Relaxed structures from a DFT study of the aqueous cleavage of the Ge-H bond of GeH3-H by HF2⁻; 3 further explicit waters

They can include metastable forms and fragments. Learned potentials proposed many of the starting structures.

The reactants' complex (2 F, 1 Ge, 11 H and 3 O atoms, charge -1, singlet), relaxed in B3LYP-D4 in a continuum of water:
17
pbc="F F F"
Ge -0.049 -1.538 1.865
H -0.983 -0.457 1.3
F 0.014 2.713 0.334
F -2.062 2.053 -0.354
O 1.93 0.968 -0.161
O -1.845 -0.03 -2.112
O 0.805 -0.922 -1.806
H 0.221 -2.604 0.788
H 1.283 -0.897 2.293
H -0.709 -2.205 3.086
H -1.05 2.378 -0.014
H 1.216 1.623 0.05
H 2.116 0.528 0.683
H -1.93 0.713 -1.476
H -0.919 -0.343 -2.005
H 0.741 -1.727 -1.269
H 1.222 -0.256 -1.202

The products' complex (2 F, 1 Ge, 11 H and 3 O atoms, charge -1, singlet), relaxed in B3LYP-D4 in a continuum of water:
17
pbc="F F F"
Ge -1.708 0.046 0.831
H 1.239 1.767 -0.85
F -2.545 -0.23 -0.96
F -0.783 0.307 2.581
O 1.633 -1.5 -0.585
O 1.744 -0.097 1.878
O -0.394 -0.755 -2.428
H -0.808 1.124 0.222
H -3.056 0.443 1.442
H -1.28 -1.424 0.841
H 1.597 -0.963 0.236
H 1.868 2.058 -1.165
H 0.905 -1.175 -1.158
H 0.826 0.09 2.198
H 2.132 0.776 1.719
H -1.231 -0.543 -1.944
H -0.139 0.077 -2.855
